Relaxed structures from a DFT study of H2S adsorbed on amorphous SiO2 with 2.1 OSiMe3 and 2.1 OH per nm²

They can include metastable forms and reference structures, such as a clean host or a free molecule. Learned potentials proposed many of the starting structures, and made any amorphous part.

A slab (C9H38O60SSi32), relaxed in r2SCAN+rVV10 with the first 34 atoms held:
140
Lattice="12.0481 0 0 -0.1842 12.0409 0 0 0 31" pbc="T T F"
H 6.495 8.504 5
H 1.397 2.37 5.221
H 5.891 4.253 5.189
H 11.44 11.547 5.236
O 0.269 11.591 5.618
O 0.771 2.226 5.933
O 8.161 3.645 6.092
H 10.633 4.226 6.212
Si 6.606 3.958 6.436
Si 6.571 8.685 6.449
Si 0.771 0.764 6.654
O 7.192 10.182 6.744
H 2.94 4.14 6.884
Si 9.444 3.98 7.027
O 5.941 2.668 7.147
O 7.549 7.546 7.092
O 5.076 8.57 7.086
O 2.237 0.405 7.21
O 6.488 5.182 7.481
O 9.145 0.083 7.704
O 11.695 0.874 7.784
O 9.067 5.368 7.81
O 3.884 10.753 7.875
O 9.703 2.679 7.951
Si 7.654 6.183 7.968
Si 7.948 10.878 8
Si 3.326 0.06 8.346
Si 10.2 1.178 8.301
Si 4.285 9.267 8.312
O 8.806 9.659 8.647
O 2.967 8.441 8.835
O 6.863 11.426 9.101
O 5.329 9.28 9.562
O 2.308 11.819 9.685
Si 3.014 4.297 8.331
O 3.017 5.893 8.453
O 4.472 1.162 8.661
Si 5.364 2.514 8.666
O 4.384 3.745 8.99
O 1.806 3.601 9.162
O 7.321 6.433 9.531
Si 2.851 7.017 9.571
O 6.537 2.613 9.798
O 10.339 1.093 9.907
Si 9.206 9.472 10.21
O 1.411 6.779 10.277
O 10.687 10.017 10.479
O 11.739 3.256 10.566
O 4.142 7.02 10.569
Si 1.307 3.318 10.681
O 9.011 7.963 10.718
Si 7.104 11.476 10.7
O 9.044 3.164 10.788
Si 10.459 2.351 10.937
Si 4.966 8.392 10.906
Si 7.607 2.431 11.004
Si 7.667 7.08 10.966
Si 2.013 0.294 11.139
O 7.936 0.85 11.079
O 8.183 10.355 11.102
O 1.98 1.927 11.221
O 0.326 11.827 11.375
O 6.412 7.99 11.498
O 1.699 4.579 11.653
O 5.851 11.262 11.699
Si 1.171 6.126 11.752
O 3.959 9.244 11.838
Si 11.409 10.614 11.796
O 7.961 6.021 12.135
O 11.709 6.156 12.343
O 0.235 9.373 12.346
O 2.771 11.627 12.263
O 10.72 1.829 12.435
O 7.101 2.775 12.507
O 1.951 7.199 12.709
O 10.309 11.252 12.831
Si 3.364 10.27 12.936
Si 1.15 8.479 13.35
Si 5.955 11.222 13.344
H 7.997 10.308 13.37
Si 10.29 0.705 13.509
H 4.301 3.454 13.736
Si 8.295 6.314 13.717
Si 7.335 1.849 13.84
O 9.725 7.087 13.793
O 7.155 10.24 13.838
O 6.215 0.69 13.877
O 8.748 1.054 13.895
H 5.287 4.91 13.909
Si 11.245 6.563 13.876
O 2.276 9.513 13.875
O 4.575 10.642 13.93
H 7.097 8.183 14.167
O 7.146 7.243 14.392
O 0.115 7.828 14.402
C 4.676 4.186 14.456
O 8.513 4.959 14.525
H 7.883 4.247 14.715
O 11.189 0.766 14.829
O 11.484 5.322 14.844
H 3.821 4.734 14.858
O 7.081 2.792 15.122
H 10.556 9.681 15.196
H 5.275 7.358 15.584
H 0.587 2.695 15.737
H 3.865 8.695 15.701
H 1.331 10.994 15.653
H 4.394 1.237 15.808
Si 5.646 3.373 15.82
H 9.116 10.514 15.797
H 1.897 3.866 15.914
C 10.171 10.31 16
Si 11.14 11.886 16.22
C 0.961 3.515 16.355
Si 11.773 4.903 16.424
S 4.217 7.593 16.383
C 0.901 11.561 16.481
H 1.642 0.456 16.572
C 4.728 1.944 16.57
H 9.699 3.567 16.647
H 6.727 5.435 16.666
H 1.368 6.7 16.872
H 10.211 9.72 16.92
H 3.845 2.307 17.102
C 6.201 4.586 17.109
C 10.163 4.387 17.197
H 9.458 5.222 17.192
H 5.35 1.4 17.285
H 1.186 3.122 17.35
C 0.429 6.372 17.324
H 11.786 7.218 17.308
H 9.563 1.081 17.44
H 1.065 10.984 17.394
C 10.605 0.816 17.632
H 5.343 4.976 17.662
H 11.157 1.739 17.812
H 6.876 4.111 17.826
H 10.305 4.07 18.233
H 0.628 6.124 18.37
H 10.634 0.223 18.55

A slab (C9H38O60SSi32), relaxed in r2SCAN+rVV10 with the first 34 atoms held:
140
Lattice="12.0481 0 0 -0.1842 12.0409 0 0 0 31" pbc="T T F"
H 6.495 8.504 5
H 1.397 2.37 5.221
H 5.891 4.253 5.189
H 11.44 11.547 5.236
O 0.269 11.591 5.618
O 0.771 2.226 5.933
O 8.161 3.645 6.092
H 10.633 4.226 6.212
Si 6.606 3.958 6.436
Si 6.571 8.685 6.449
Si 0.771 0.764 6.654
O 7.192 10.182 6.744
H 2.94 4.14 6.884
Si 9.444 3.98 7.027
O 5.941 2.668 7.147
O 7.549 7.546 7.092
O 5.076 8.57 7.086
O 2.237 0.405 7.21
O 6.488 5.182 7.481
O 9.145 0.083 7.704
O 11.695 0.874 7.784
O 9.067 5.368 7.81
O 3.884 10.753 7.875
O 9.703 2.679 7.951
Si 7.654 6.183 7.968
Si 7.948 10.878 8
Si 3.326 0.06 8.346
Si 10.2 1.178 8.301
Si 4.285 9.267 8.312
O 8.806 9.659 8.647
O 2.967 8.441 8.835
O 6.863 11.426 9.101
O 5.329 9.28 9.562
O 2.308 11.819 9.685
Si 3.014 4.297 8.331
O 3.018 5.893 8.453
O 4.472 1.162 8.661
Si 5.364 2.514 8.666
O 4.384 3.745 8.99
O 1.806 3.602 9.162
O 7.321 6.433 9.531
Si 2.852 7.017 9.57
O 6.537 2.613 9.798
O 10.339 1.093 9.907
Si 9.206 9.472 10.21
O 1.412 6.78 10.277
O 10.687 10.016 10.477
O 11.739 3.256 10.567
O 4.142 7.021 10.569
Si 1.307 3.318 10.681
O 9.01 7.963 10.718
Si 7.104 11.476 10.7
O 9.044 3.164 10.789
Si 10.459 2.35 10.937
Si 4.966 8.392 10.907
Si 7.607 2.431 11.004
Si 7.667 7.08 10.966
Si 2.013 0.294 11.139
O 7.936 0.85 11.079
O 8.183 10.356 11.101
O 1.98 1.927 11.221
O 0.325 11.828 11.374
O 6.412 7.99 11.498
O 1.698 4.58 11.653
O 5.851 11.263 11.699
Si 1.171 6.127 11.751
O 3.959 9.245 11.838
Si 11.41 10.614 11.793
O 7.961 6.021 12.136
O 11.708 6.16 12.34
O 0.238 9.374 12.344
O 2.77 11.627 12.263
O 10.72 1.827 12.435
O 7.101 2.776 12.506
O 1.951 7.199 12.709
O 10.307 11.249 12.827
Si 3.364 10.27 12.937
Si 1.15 8.48 13.35
Si 5.954 11.224 13.344
H 7.996 10.309 13.368
Si 10.287 0.702 13.507
Si 8.296 6.316 13.717
Si 7.334 1.849 13.839
H 4.293 3.484 13.759
O 9.726 7.089 13.793
O 7.154 10.243 13.837
O 6.213 0.692 13.877
O 8.746 1.052 13.892
H 5.293 4.931 13.934
Si 11.246 6.565 13.874
O 2.276 9.513 13.876
O 4.575 10.643 13.93
H 7.098 8.188 14.163
O 7.148 7.248 14.39
O 0.114 7.831 14.401
C 4.682 4.207 14.482
O 8.513 4.964 14.53
H 7.885 4.248 14.712
O 11.186 0.757 14.828
O 11.487 5.324 14.839
H 3.835 4.76 14.896
O 7.084 2.794 15.121
H 10.539 9.678 15.198
H 5.313 7.373 15.612
H 0.542 2.67 15.713
H 3.911 8.718 15.718
H 1.308 10.973 15.689
H 4.39 1.25 15.808
Si 5.657 3.377 15.832
H 9.094 10.512 15.788
H 1.885 3.806 15.864
C 10.148 10.307 15.999
Si 11.116 11.882 16.224
C 0.948 3.48 16.323
Si 11.797 4.899 16.415
S 4.26 7.624 16.413
C 0.874 11.552 16.506
H 1.619 0.444 16.591
C 4.736 1.946 16.574
H 9.696 3.614 16.679
H 6.754 5.426 16.685
H 1.445 6.655 16.826
H 10.18 9.718 16.92
H 3.859 2.31 17.118
C 6.225 4.578 17.126
C 10.188 4.426 17.217
H 9.503 5.277 17.218
H 5.359 1.392 17.28
H 1.182 3.082 17.314
C 0.509 6.351 17.297
H 11.887 7.214 17.297
H 9.527 1.093 17.407
H 1.026 10.984 17.428
C 10.565 0.823 17.62
H 5.372 4.971 17.684
H 11.117 1.745 17.803
H 6.9 4.096 17.837
H 10.339 4.112 18.253
H 0.726 6.096 18.338
H 10.573 0.236 18.541

A slab (C9H38O60SSi32), relaxed in r2SCAN+rVV10 with the first 34 atoms held:
140
Lattice="12.0481 0 0 -0.1842 12.0409 0 0 0 31" pbc="T T F"
H 6.495 8.504 5
H 1.397 2.37 5.221
H 5.891 4.253 5.189
H 11.44 11.547 5.236
O 0.269 11.591 5.618
O 0.771 2.226 5.933
O 8.161 3.645 6.092
H 10.633 4.226 6.212
Si 6.606 3.958 6.436
Si 6.571 8.685 6.449
Si 0.771 0.764 6.654
O 7.192 10.182 6.744
H 2.94 4.14 6.884
Si 9.444 3.98 7.027
O 5.941 2.668 7.147
O 7.549 7.546 7.092
O 5.076 8.57 7.086
O 2.237 0.405 7.21
O 6.488 5.182 7.481
O 9.145 0.083 7.704
O 11.695 0.874 7.784
O 9.067 5.368 7.81
O 3.884 10.753 7.875
O 9.703 2.679 7.951
Si 7.654 6.183 7.968
Si 7.948 10.878 8
Si 3.326 0.06 8.346
Si 10.2 1.178 8.301
Si 4.285 9.267 8.312
O 8.806 9.659 8.647
O 2.967 8.441 8.835
O 6.863 11.426 9.101
O 5.329 9.28 9.562
O 2.308 11.819 9.685
Si 3.014 4.297 8.332
O 3.016 5.893 8.454
O 4.472 1.163 8.661
Si 5.364 2.514 8.666
O 4.384 3.745 8.99
O 1.806 3.601 9.162
O 7.321 6.433 9.531
Si 2.851 7.018 9.572
O 6.536 2.613 9.799
O 10.339 1.093 9.907
Si 9.206 9.472 10.21
O 1.411 6.781 10.279
O 10.687 10.016 10.478
O 11.739 3.256 10.567
O 4.142 7.021 10.57
Si 1.306 3.318 10.682
O 9.01 7.963 10.718
Si 7.104 11.476 10.7
O 9.044 3.164 10.789
Si 10.458 2.35 10.937
Si 4.966 8.392 10.907
Si 7.607 2.431 11.005
Si 7.666 7.08 10.966
Si 2.013 0.294 11.139
O 7.936 0.85 11.079
O 8.183 10.356 11.102
O 1.98 1.927 11.221
O 0.325 11.828 11.374
O 6.412 7.991 11.498
O 1.697 4.58 11.654
O 5.851 11.262 11.699
Si 1.17 6.127 11.754
O 3.958 9.245 11.838
Si 11.41 10.613 11.794
O 7.96 6.022 12.136
O 11.708 6.158 12.345
O 0.24 9.374 12.343
O 2.769 11.626 12.263
O 10.72 1.827 12.435
O 7.103 2.775 12.508
O 1.95 7.199 12.712
O 10.308 11.249 12.829
Si 3.364 10.27 12.937
Si 5.955 11.223 13.344
Si 1.15 8.48 13.351
H 7.997 10.308 13.368
Si 10.29 0.702 13.508
Si 8.293 6.318 13.718
Si 7.336 1.848 13.841
H 4.308 3.493 13.761
O 9.724 7.091 13.794
O 7.155 10.241 13.837
O 6.215 0.691 13.878
O 8.748 1.051 13.894
Si 11.244 6.566 13.877
O 2.277 9.513 13.878
O 4.575 10.643 13.931
H 5.292 4.948 13.962
H 7.095 8.188 14.164
O 7.144 7.248 14.39
O 0.113 7.833 14.402
C 4.685 4.21 14.495
O 8.509 4.965 14.531
H 7.882 4.249 14.711
O 11.19 0.76 14.827
O 11.482 5.328 14.848
H 3.831 4.749 14.913
O 7.087 2.792 15.124
H 10.55 9.68 15.207
H 5.306 7.366 15.617
H 0.545 2.687 15.741
H 3.891 8.698 15.719
H 1.315 10.986 15.7
H 4.389 1.246 15.799
Si 5.66 3.37 15.84
H 9.101 10.513 15.791
H 1.879 3.833 15.904
C 10.156 10.312 16.005
Si 11.119 11.89 16.227
C 0.939 3.501 16.354
Si 11.778 4.913 16.428
S 4.254 7.613 16.421
C 0.877 11.567 16.515
H 1.619 0.462 16.597
C 4.737 1.935 16.571
H 9.68 3.62 16.679
H 6.763 5.409 16.707
H 1.413 6.68 16.849
H 10.188 9.726 16.928
H 3.862 2.296 17.119
C 6.228 4.562 17.142
C 10.166 4.433 17.22
H 9.479 5.282 17.219
H 5.359 1.373 17.27
H 1.165 3.107 17.348
C 0.472 6.373 17.312
H 11.845 7.232 17.3
H 9.522 1.097 17.401
H 1.03 11.004 17.439
C 10.56 0.833 17.618
H 5.374 4.957 17.698
H 11.108 1.757 17.801
H 6.897 4.074 17.854
H 10.313 4.118 18.256
H 0.679 6.125 18.357
H 10.567 0.248 18.541

A slab (C9H38O60SSi32), relaxed in r2SCAN+rVV10 with the first 34 atoms held:
140
Lattice="12.0481 0 0 -0.1842 12.0409 0 0 0 31" pbc="T T F"
H 6.495 8.504 5
H 1.397 2.37 5.221
H 5.891 4.253 5.189
H 11.44 11.547 5.236
O 0.269 11.591 5.618
O 0.771 2.226 5.933
O 8.161 3.645 6.092
H 10.633 4.226 6.212
Si 6.606 3.958 6.436
Si 6.571 8.685 6.449
Si 0.771 0.764 6.654
O 7.192 10.182 6.744
H 2.94 4.14 6.884
Si 9.444 3.98 7.027
O 5.941 2.668 7.147
O 7.549 7.546 7.092
O 5.076 8.57 7.086
O 2.237 0.405 7.21
O 6.488 5.182 7.481
O 9.145 0.083 7.704
O 11.695 0.874 7.784
O 9.067 5.368 7.81
O 3.884 10.753 7.875
O 9.703 2.679 7.951
Si 7.654 6.183 7.968
Si 7.948 10.878 8
Si 3.326 0.06 8.346
Si 10.2 1.178 8.301
Si 4.285 9.267 8.312
O 8.806 9.659 8.647
O 2.967 8.441 8.835
O 6.863 11.426 9.101
O 5.329 9.28 9.562
O 2.308 11.819 9.685
Si 3.014 4.297 8.331
O 3.017 5.894 8.453
O 4.472 1.163 8.661
Si 5.364 2.514 8.666
O 4.384 3.745 8.99
O 1.806 3.602 9.162
O 7.321 6.433 9.531
Si 2.851 7.017 9.571
O 6.536 2.613 9.798
O 10.339 1.093 9.907
Si 9.206 9.472 10.21
O 1.411 6.78 10.277
O 10.686 10.018 10.478
O 11.739 3.257 10.566
O 4.142 7.021 10.57
Si 1.307 3.319 10.681
O 9.011 7.963 10.718
Si 7.104 11.476 10.7
O 9.044 3.164 10.787
Si 10.458 2.352 10.936
Si 4.966 8.392 10.906
Si 7.607 2.431 11.004
Si 7.666 7.081 10.965
Si 2.013 0.295 11.139
O 7.936 0.85 11.079
O 8.183 10.356 11.102
O 1.98 1.928 11.22
O 0.326 11.828 11.375
O 6.411 7.991 11.498
O 1.699 4.58 11.653
O 5.851 11.262 11.699
Si 1.171 6.127 11.752
O 3.959 9.245 11.838
Si 11.409 10.615 11.795
O 7.96 6.021 12.135
O 11.709 6.156 12.344
O 0.235 9.373 12.346
O 2.771 11.628 12.262
O 10.719 1.83 12.435
O 7.102 2.776 12.507
O 1.95 7.2 12.709
O 10.308 11.252 12.83
Si 3.364 10.271 12.936
Si 1.149 8.48 13.35
Si 5.955 11.222 13.344
H 7.997 10.307 13.369
Si 10.289 0.706 13.508
H 4.293 3.435 13.737
Si 8.294 6.314 13.716
Si 7.335 1.849 13.84
O 9.724 7.088 13.793
O 7.154 10.241 13.838
O 6.215 0.691 13.876
O 8.748 1.055 13.895
H 5.276 4.895 13.898
Si 11.244 6.564 13.876
O 2.275 9.515 13.875
O 4.575 10.643 13.93
H 7.095 8.182 14.166
O 7.145 7.242 14.391
O 0.114 7.83 14.402
C 4.669 4.173 14.452
O 8.512 4.959 14.524
H 7.883 4.247 14.714
O 11.191 0.766 14.827
O 11.482 5.325 14.847
H 3.812 4.722 14.852
O 7.08 2.792 15.122
H 10.562 9.682 15.202
H 5.269 7.354 15.575
H 3.866 8.698 15.702
H 1.327 11 15.676
H 4.407 1.226 15.821
H 0.572 2.701 15.752
Si 5.644 3.371 15.819
H 9.114 10.514 15.791
H 1.888 3.864 15.933
C 10.169 10.313 16.002
Si 11.132 11.893 16.223
C 0.948 3.519 16.37
Si 11.768 4.916 16.43
S 4.208 7.586 16.372
C 0.892 11.572 16.498
H 1.632 0.468 16.585
C 4.732 1.943 16.577
H 9.685 3.595 16.665
H 6.719 5.441 16.653
H 1.372 6.708 16.864
H 10.204 9.727 16.924
H 3.842 2.307 17.099
C 6.196 4.593 17.1
C 10.155 4.417 17.207
H 9.456 5.256 17.196
H 5.351 1.413 17.304
C 0.433 6.387 17.32
H 11.793 7.236 17.3
H 9.54 1.09 17.416
H 1.166 3.127 17.367
H 1.052 11.002 17.416
C 10.581 0.828 17.623
H 5.338 4.984 17.652
H 11.128 1.754 17.804
H 6.873 4.125 17.819
H 10.297 4.108 18.247
H 0.633 6.143 18.366
H 10.599 0.24 18.544

A slab (C9H36O60Si32), relaxed in r2SCAN+rVV10 with the first 34 atoms held:
137
Lattice="12.0481 0 0 -0.1842 12.0409 0 0 0 31" pbc="T T F"
H 6.495 8.504 5
H 1.397 2.37 5.221
H 5.891 4.253 5.189
H 11.44 11.547 5.236
O 0.269 11.591 5.618
O 0.771 2.226 5.933
O 8.161 3.645 6.092
H 10.633 4.226 6.212
Si 6.606 3.958 6.436
Si 6.571 8.685 6.449
Si 0.771 0.764 6.654
O 7.192 10.182 6.744
H 2.94 4.14 6.884
Si 9.444 3.98 7.027
O 5.941 2.668 7.147
O 7.549 7.546 7.092
O 5.076 8.57 7.086
O 2.237 0.405 7.21
O 6.488 5.182 7.481
O 9.145 0.083 7.704
O 11.695 0.874 7.784
O 9.067 5.368 7.81
O 3.884 10.753 7.875
O 9.703 2.679 7.951
Si 7.654 6.183 7.968
Si 7.948 10.878 8
Si 3.326 0.06 8.346
Si 10.2 1.178 8.301
Si 4.285 9.267 8.312
O 8.806 9.659 8.647
O 2.967 8.441 8.835
O 6.863 11.426 9.101
O 5.329 9.28 9.562
O 2.308 11.819 9.685
Si 3.015 4.297 8.331
O 3.025 5.893 8.452
O 4.473 1.161 8.66
Si 5.365 2.513 8.666
O 4.384 3.743 8.991
O 1.805 3.607 9.163
O 7.319 6.439 9.529
Si 2.857 7.017 9.569
O 6.537 2.613 9.798
O 10.337 1.093 9.907
Si 9.203 9.472 10.21
O 1.416 6.781 10.273
O 10.684 10.02 10.466
O 11.738 3.254 10.567
O 4.144 7.023 10.572
Si 1.305 3.318 10.681
O 9.011 7.964 10.722
Si 7.102 11.477 10.701
O 9.043 3.163 10.793
Si 10.457 2.349 10.938
Si 4.968 8.395 10.91
Si 7.606 2.43 11.006
Si 7.668 7.078 10.966
Si 2.011 0.295 11.138
O 7.937 0.85 11.078
O 8.179 10.353 11.103
O 1.983 1.929 11.22
O 0.319 11.838 11.362
O 6.412 7.986 11.505
O 1.692 4.58 11.655
Si 1.166 6.128 11.744
O 5.848 11.267 11.699
O 3.963 9.244 11.846
Si 11.411 10.618 11.779
O 7.966 6.004 12.119
O 11.698 6.171 12.317
O 0.251 9.379 12.314
O 2.758 11.621 12.264
O 10.721 1.823 12.435
O 7.094 2.77 12.508
O 1.942 7.193 12.714
O 10.311 11.243 12.821
Si 3.359 10.269 12.945
Si 1.144 8.487 13.335
H 7.96 10.248 13.33
Si 5.947 11.223 13.345
Si 10.285 0.694 13.5
Si 8.311 6.233 13.707
Si 7.334 1.842 13.839
H 4.294 3.495 13.8
O 9.715 7.055 13.797
O 7.139 10.237 13.839
O 6.21 0.691 13.882
O 8.745 1.044 13.886
Si 11.245 6.567 13.854
O 2.27 9.507 13.877
O 4.564 10.658 13.934
H 5.277 4.954 13.998
H 6.981 7.987 14.222
O 8.608 4.845 14.438
O 7.133 7.061 14.449
O 0.09 7.851 14.379
C 4.683 4.208 14.532
H 7.957 4.184 14.724
O 11.183 0.746 14.823
O 11.543 5.331 14.814
H 3.83 4.735 14.968
O 7.094 2.78 15.13
H 10.52 9.674 15.222
H 0.472 2.627 15.687
H 1.888 3.673 15.774
H 9.063 10.516 15.768
H 1.272 10.938 15.76
H 4.422 1.244 15.863
Si 5.684 3.373 15.859
C 10.111 10.313 16.007
Si 11.082 11.887 16.23
C 0.947 3.418 16.269
Si 11.89 4.908 16.377
H 1.586 0.437 16.613
C 4.771 1.946 16.622
C 0.831 11.549 16.551
H 9.742 3.745 16.745
H 6.777 5.436 16.661
H 1.658 6.569 16.685
H 10.123 9.735 16.935
C 6.279 4.584 17.131
H 3.898 2.31 17.171
C 10.287 4.545 17.248
H 9.645 5.429 17.245
C 0.73 6.322 17.206
H 0.116 7.225 17.226
H 9.476 1.132 17.346
H 5.403 1.398 17.325
H 1.187 3.021 17.259
H 0.963 11.011 17.494
C 10.505 0.856 17.594
H 5.438 4.973 17.71
H 11.061 1.775 17.779
H 6.981 4.118 17.826
H 0.983 6.065 18.239
H 10.453 4.25 18.287
H 10.48 0.284 18.526
